Relaxed structures from a DFT study of these cases:
- solid C17H45GeN3Si4 (SMILES CC(C)(C)C1=[N+]([Si](C)(C)C)[Ge-]([N]([Si](C)(C)C)[Si](C)(C)C)[N]1[Si](C)(C)C); molecular crystal, 4 formula units per primitive cell
- gaseous C17H45GeN3Si4 (SMILES CC(C)(C)C1=[N+]([Si](C)(C)C)[Ge-]([N]([Si](C)(C)C)[Si](C)(C)C)[N]1[Si](C)(C)C); 4 formula units per primitive cell

They can include metastable forms, forms that only their symmetry keeps from distorting, and reference structures, such as a clean host or a free molecule. Many lattices were held, and may come from another functional.

The crystal (C17H45GeN3Si4), relaxed in rev-vdW-DF2 with the lattice free:
{"group": "P2_1/c", "cell": {"a": 14.599, "b": 10.051, "c": 19.479, "beta": 112.49}, "sites": [["C", "4e", 0.0409, 0.5656, 0.6403], ["C", "4e", 0.0592, 0.2081, 0.7691], ["C", "4e", 0.0963, 0.7482, 0.9438], ["C", "4e", 0.1333, 0.2492, 0.9362], ["C", "4e", 0.1546, 0.0163, 0.6022], ["C", "4e", 0.1908, 0.5546, 0.5166], ["C", "4e", 0.1939, 0.672, 0.4671], ["C", "4e", 0.2046, 0.6211, 0.3963], ["C", "4e", 0.2229, 0.5164, 0.8489], ["C", "4e", 0.2348, 0.2124, 0.1608], ["C", "4e", 0.2816, 0.7395, 0.0129], ["C", "4e", 0.3231, 0.6693, 0.7617], ["C", "4e", 0.3732, 0.0719, 0.6458], ["C", "4e", 0.3908, 0.0926, 0.9312], ["C", "4e", 0.4324, 0.631, 0.928], ["C", "4e", 0.4438, 0.2398, 0.3253], ["C", "4e", 0.4987, 0.0306, 0.1578], ["Ge", "4e", 0.1838, 0.568, 0.2669], ["H", "4e", 0.0086, 0.2069, 0.2626], ["H", "4e", 0.0249, 0.1415, 0.721], ["H", "4e", 0.0326, 0.6914, 0.409], ["H", "4e", 0.0361, 0.5219, 0.5873], ["H", "4e", 0.0773, 0.0073, 0.1846], ["H", "4e", 0.0835, 0.7164, 0.9936], ["H", "4e", 0.0837, 0.0423, 0.6066], ["H", "4e", 0.0895, 0.6539, 0.651], ["H", "4e", 0.0926, 0.1569, 0.4158], ["H", "4e", 0.0993, 0.6584, 0.9123], ["H", "4e", 0.1218, 0.0027, 0.9924], ["H", "4e", 0.1223, 0.2211, 0.987], ["H", "4e", 0.129, 0.2459, 0.7672], ["H", "4e", 0.1461, 0.5373, 0.8108], ["H", "4e", 0.1497, 0.0467, 0.5464], ["H", "4e", 0.1618, 0.5929, 0.1058], ["H", "4e", 0.1633, 0.1913, 0.1654], ["H", "4e", 0.1948, 0.5921, 0.5708], ["H", "4e", 0.2128, 0.2306, 0.4511], ["H", "4e", 0.2216, 0.0094, 0.4035], ["H", "4e", 0.2285, 0.181, 0.1049], ["H", "4e", 0.2479, 0.0729, 0.3279], ["H", "4e", 0.2514, 0.6693, 0.7141], ["H", "4e", 0.2538, 0.0135, 0.0265], ["H", "4e", 0.2769, 0.7166, 0.0667], ["H", "4e", 0.282, 0.6442, 0.9855], ["H", "4e", 0.2916, 0.1494, 0.2012], ["H", "4e", 0.3338, 0.1626, 0.9331], ["H", "4e", 0.3528, 0.7098, 0.5239], ["H", "4e", 0.3537, 0.1017, 0.5873], ["H", "4e", 0.3646, 0.7414, 0.2575], ["H", "4e", 0.3647, 0.5812, 0.7559], ["H", "4e", 0.3759, 0.5056, 0.4495], ["H", "4e", 0.3915, 0.1618, 0.3269], ["H", "4e", 0.393, 0.5346, 0.1506], ["H", "4e", 0.4283, 0.5003, 0.6134], ["H", "4e", 0.4298, 0.6041, 0.9819], ["H", "4e", 0.4401, 0.1281, 0.6795], ["H", "4e", 0.4573, 0.227, 0.2738], ["H", "4e", 0.4632, 0.1268, 0.9716], ["H", "4e", 0.4673, 0.5475, 0.9103], ["H", "4e", 0.4818, 0.7176, 0.9366], ["H", "4e", 0.4853, 0.7214, 0.1278], ["H", "4e", 0.4859, 0.6331, 0.3547], ["H", "4e", 0.4869, 0.0326, 0.2104], ["N", "4e", 0.1621, 0.5089, 0.3615], ["N", "4e", 0.2529, 0.6857, 0.3598], ["N", "4e", 0.287, 0.0487, 0.7637], ["Si", "4e", 0.0819, 0.1221, 0.8598], ["Si", "4e", 0.2645, 0.1044, 0.6732], ["Si", "4e", 0.3069, 0.661, 0.8531], ["Si", "4e", 0.3987, 0.0885, 0.837]]}

A free molecule (17 C, 1 Ge, 45 H, 3 N and 4 Si atoms), relaxed in rev-vdW-DF2:
70
pbc="F F F"
H -1.19 -4.099 0.203
H -2.649 -3.333 -0.476
H -2.76 -4.282 1.031
H -1.849 -3.322 3.216
H -0.878 -1.828 3.201
H -0.261 -3.319 2.44
H -3.001 -0.699 2.218
H -3.757 -2.31 2.326
H -3.798 -1.423 0.796
H -1.602 1.926 -2.307
H -3.114 1.586 -3.183
H -1.709 0.515 -3.39
H -3.249 2.13 0.192
H -4.309 0.825 0.777
H -4.708 1.697 -0.72
H -4.544 -1.844 -1.168
H -3.427 -1.932 -2.552
H -4.773 -0.771 -2.563
H 3.283 -0.509 0.099
H 3.116 -1.877 -1.029
H 4.16 -2.031 0.402
H 1.564 -2.519 3.567
H 1.927 -0.841 3.101
H 3.209 -2.071 3.066
H 0.998 -4.682 1.371
H 2.727 -4.566 0.99
H 1.522 -4.352 -0.298
H -0.485 4.097 0.081
H 1.235 4.547 0.029
H 0.393 4.441 1.59
H -1.434 1.457 1.445
H -0.483 2.102 2.804
H -0.222 0.43 2.253
H 3.339 2.575 1.353
H 2.825 0.973 1.921
H 2.339 2.429 2.817
H 3.325 3.84 -0.669
H 4.072 3.48 -2.239
H 4.214 2.314 -0.903
H 0.12 2.977 -3.506
H 1.572 3.983 -3.707
H 0.52 4.212 -2.29
H 3.246 1.506 -4.048
H 1.798 0.48 -3.922
H 3.215 0.146 -2.9
C -0.969 -1.394 0.451
N -1.448 -0.517 -0.44
N 0.371 -1.439 0.443
N 1.074 1.369 -0.77
Ge 0.427 -0.361 -1.327
C -2.128 -3.584 0.459
C -1.158 -2.714 2.61
C -3.177 -1.639 1.673
C -1.852 -2.319 1.301
C -2.265 1.12 -2.656
C -3.878 1.282 -0.123
C -4.012 -1.244 -1.92
C 3.211 -1.606 0.035
C 2.138 -1.897 2.867
C 1.736 -4.14 0.762
C 0.483 3.975 0.594
C -0.441 1.452 1.912
C 2.504 2.02 1.805
C 3.532 3.032 -1.387
C 0.951 3.456 -2.963
C 2.605 0.951 -3.341
Si -2.895 0.1 -1.211
Si 1.783 -2.279 1.056
Si 0.911 2.144 0.796
Si 1.985 2.173 -2.044
